Relaxed structures: Im-3m Ta(110) on I4/mmm Tb2O2Te(101)

13 cells of Ta(110) on 4 of Tb2O2Te(101), with [1-1-5] along [13-1]; the film is strained by +2.6% and −0.2% in the plane and −1.4% along its normal. The learned potential PET-MAD placed the film on the substrate, for up to three pairs of terminations. DFT then relaxed up to 6 Å on each side of the interface, with the rest of the substrate held and the rest of the film rigid, and the same atoms of each slab alone.

The interface (O48Ta65Tb48Te24), relaxed in r2SCAN+rVV10:
185
Lattice="-5.8756 6.5192 0 -9.7927 -6.5192 0 0 0 46.08" pbc="T T F"
Tb -9.792 -4.946 6.949
Tb -11.75 1.574 6.949
Tb -7.833 1.574 6.949
Tb -3.916 1.574 6.949
O -11.751 -3.994 6.953
O -7.834 -3.994 6.953
O -9.792 2.525 6.953
O -5.875 2.525 6.953
Te -13.713 -0.761 7.919
Te -9.796 -0.761 7.919
Te -5.879 -0.761 7.919
Te -1.962 -0.761 7.919
O -9.793 -4.236 8.919
O -11.751 2.284 8.919
O -7.834 2.284 8.919
O -3.917 2.284 8.919
Tb -11.751 -3.194 9.109
Tb -7.834 -3.194 9.109
Tb -9.793 3.325 9.109
Tb -5.876 3.325 9.109
Tb -9.793 -5.868 10.455
Tb -11.751 0.651 10.455
Tb -7.834 0.651 10.455
Tb -3.917 0.651 10.455
O -7.834 -4.78 10.727
O -9.792 1.739 10.727
O -5.875 1.739 10.727
O -1.958 1.739 10.727
Te -13.71 -1.812 11.651
Te -9.793 -1.812 11.651
Te -5.876 -1.812 11.651
Te -7.834 4.707 11.651
O -9.793 -5.366 12.585
O -11.751 1.153 12.585
O -7.834 1.153 12.585
O -3.917 1.153 12.585
Tb -11.751 -4.32 12.915
Tb -7.834 -4.32 12.915
Tb -9.793 2.199 12.915
Tb -5.876 2.199 12.915
Tb -11.751 -0.481 14.124
Tb -7.834 -0.481 14.124
Tb -3.917 -0.481 14.124
Tb -5.876 6.038 14.124
O -13.71 0.565 14.453
O -9.793 0.565 14.453
O -5.876 0.565 14.453
O -1.959 0.565 14.453
Te -9.793 -2.989 15.387
Te -5.876 -2.989 15.387
Te -7.834 3.53 15.387
Te -3.917 3.53 15.387
O -11.751 -0.023 16.322
O -7.834 -0.023 16.322
O -3.917 -0.023 16.322
O -5.876 6.496 16.322
Tb -13.71 1.022 16.651
Tb -9.793 1.022 16.651
Tb -5.876 1.022 16.651
Tb -1.958 1.022 16.651
Tb -11.751 -1.657 17.86
Tb -7.834 -1.658 17.86
Tb -3.917 -1.657 17.86
Tb -5.876 4.862 17.86
O -13.71 -0.612 18.189
O -9.793 -0.612 18.189
O -5.876 -0.612 18.189
O -1.958 -0.612 18.189
Te -9.793 -4.166 19.124
Te -11.751 2.354 19.124
Te -7.834 2.354 19.124
Te -3.917 2.354 19.124
O -11.751 -1.2 20.058
O -7.834 -1.2 20.058
O -3.917 -1.2 20.058
O -5.876 5.319 20.058
Tb -13.71 -0.154 20.387
Tb -9.793 -0.154 20.387
Tb -5.876 -0.154 20.387
Tb -1.958 -0.154 20.387
Tb -11.751 -2.834 21.596
Tb -7.834 -2.834 21.596
Tb -9.793 3.685 21.596
Tb -5.876 3.685 21.596
O -13.71 -1.789 21.926
O -9.793 -1.789 21.926
O -5.876 -1.789 21.926
O -7.834 4.731 21.926
Te -11.688 1.231 22.845
Te -9.768 -5.315 22.879
Te -3.917 1.174 23.015
Te -7.816 1.167 23.102
O -11.778 -2.329 23.788
O -7.82 -2.301 23.816
O -3.905 -2.331 23.779
O -5.891 4.181 23.82
Tb -9.842 -1.255 24.017
Tb -5.856 -1.268 24.045
Tb -1.935 -1.261 24.093
Tb -13.713 -1.243 24.094
Tb -9.828 2.553 25.268
Tb -7.871 -3.834 25.505
Tb -5.862 2.603 25.473
Tb -11.748 -3.857 25.561
O -9.825 -2.816 25.558
O -3.923 3.676 25.633
O -5.805 -2.821 25.665
O -7.922 3.633 25.675
Te -11.906 0.408 26.634
Te -9.823 -6.2 26.735
Te -3.908 0.387 27.16
Tb -9.835 -1.683 27.467
O -7.991 -2.931 27.609
O -5.803 3.173 27.63
O -11.67 -2.979 27.721
Tb -13.725 -2.029 27.715
Tb -6.027 -1.875 27.673
Tb -7.711 4.498 27.717
Te -8.011 0.805 27.753
O -9.931 3.767 28.663
Ta -5.753 2.323 29.588
Ta -8.175 -3.165 29.734
Ta -9.526 -5.653 29.851
Ta -11.229 -2.602 29.922
Ta -12.525 0.448 29.922
Ta -4.02 -0.959 30.014
Ta -2.774 1.511 29.976
Ta -9.809 -0.05 30.121
Ta -8.53 2.617 30.067
Ta -5.445 -3.523 30.174
Ta -6.927 -0.404 30.239
Ta -7.068 5.071 30.434
Ta -4.179 4.587 30.474
Ta -10.335 -4.029 32.233
Ta -4.871 0.548 32.238
Ta -7.516 -4.523 32.258
Ta -9.035 -1.552 32.294
Ta -11.866 -1.013 32.32
Ta -7.731 1.025 32.337
Ta -10.58 1.471 32.331
Ta -6.205 -2.007 32.368
Ta -14.772 -0.411 32.411
Ta -2.007 0.102 32.361
Ta -3.399 2.968 32.363
Ta -6.324 3.46 32.379
Ta -9.236 4.049 32.378
Ta -9.645 -5.506 34.615
Ta -5.427 -3.5 34.615
Ta -8.289 -2.999 34.615
Ta -11.152 -2.497 34.615
Ta -4.071 -0.993 34.615
Ta -6.933 -0.491 34.615
Ta -9.796 0.01 34.615
Ta -12.658 0.512 34.615
Ta -2.715 1.515 34.615
Ta -5.577 2.016 34.615
Ta -8.44 2.517 34.615
Ta -4.222 4.523 34.615
Ta -7.084 5.025 34.615
Ta -7.532 -4.502 36.952
Ta -10.394 -4 36.952
Ta -6.176 -1.995 36.952
Ta -9.038 -1.493 36.952
Ta -11.901 -0.992 36.952
Ta -14.763 -0.49 36.952
Ta -1.957 0.011 36.952
Ta -4.82 0.513 36.952
Ta -7.682 1.014 36.952
Ta -10.545 1.516 36.952
Ta -3.464 3.02 36.952
Ta -6.326 3.522 36.952
Ta -9.189 4.023 36.952
Ta -9.634 -5.503 39.122
Ta -5.416 -3.498 39.122
Ta -8.278 -2.996 39.122
Ta -11.141 -2.495 39.122
Ta -4.06 -0.99 39.122
Ta -6.923 -0.489 39.122
Ta -9.785 0.013 39.122
Ta -12.648 0.514 39.122
Ta -2.704 1.517 39.122
Ta -5.567 2.019 39.122
Ta -8.429 2.52 39.122
Ta -4.211 4.526 39.122
Ta -7.073 5.027 39.122

The strained slab of Im-3m Ta(110) alone (Ta65), relaxed in r2SCAN+rVV10:
65
Lattice="-5.8756 6.5192 0 -9.7927 -6.5192 0 0 0 22.4" pbc="T T F"
Ta -9.664 -5.514 6.714
Ta -5.446 -3.508 6.714
Ta -8.309 -3.007 6.714
Ta -11.172 -2.506 6.714
Ta -4.09 -1.001 6.714
Ta -6.953 -0.5 6.714
Ta -9.815 0.002 6.714
Ta -12.678 0.503 6.714
Ta -2.734 1.506 6.714
Ta -5.598 2.008 6.714
Ta -8.459 2.509 6.714
Ta -4.241 4.515 6.714
Ta -7.104 5.016 6.715
Ta -7.556 -4.511 8.902
Ta -10.419 -4.01 8.902
Ta -6.2 -2.004 8.902
Ta -9.063 -1.503 8.902
Ta -11.926 -1.001 8.902
Ta -14.788 -0.5 8.902
Ta -1.982 0.002 8.902
Ta -4.845 0.503 8.902
Ta -7.707 1.005 8.902
Ta -10.569 1.506 8.903
Ta -3.489 3.01 8.902
Ta -6.351 3.512 8.903
Ta -9.213 4.013 8.902
Ta -9.669 -5.516 11.202
Ta -5.45 -3.51 11.202
Ta -8.313 -3.008 11.202
Ta -11.175 -2.507 11.202
Ta -4.094 -1.003 11.202
Ta -6.957 -0.501 11.202
Ta -9.819 0 11.202
Ta -12.682 0.502 11.202
Ta -2.738 1.505 11.202
Ta -5.601 2.006 11.202
Ta -8.463 2.508 11.202
Ta -4.245 4.514 11.202
Ta -7.107 5.015 11.202
Ta -7.555 -4.511 13.539
Ta -10.417 -4.01 13.539
Ta -6.199 -2.004 13.539
Ta -9.062 -1.503 13.539
Ta -11.924 -1.001 13.539
Ta -14.787 -0.5 13.539
Ta -1.981 0.002 13.539
Ta -4.843 0.503 13.539
Ta -7.706 1.005 13.539
Ta -10.568 1.506 13.539
Ta -3.487 3.011 13.539
Ta -6.35 3.512 13.539
Ta -9.212 4.014 13.539
Ta -9.658 -5.513 15.709
Ta -5.439 -3.507 15.709
Ta -8.302 -3.006 15.709
Ta -11.164 -2.504 15.709
Ta -4.083 -1 15.709
Ta -6.946 -0.498 15.709
Ta -9.808 0.003 15.709
Ta -12.671 0.505 15.709
Ta -2.728 1.508 15.709
Ta -5.59 2.009 15.709
Ta -8.453 2.51 15.709
Ta -4.234 4.516 15.709
Ta -7.097 5.018 15.709
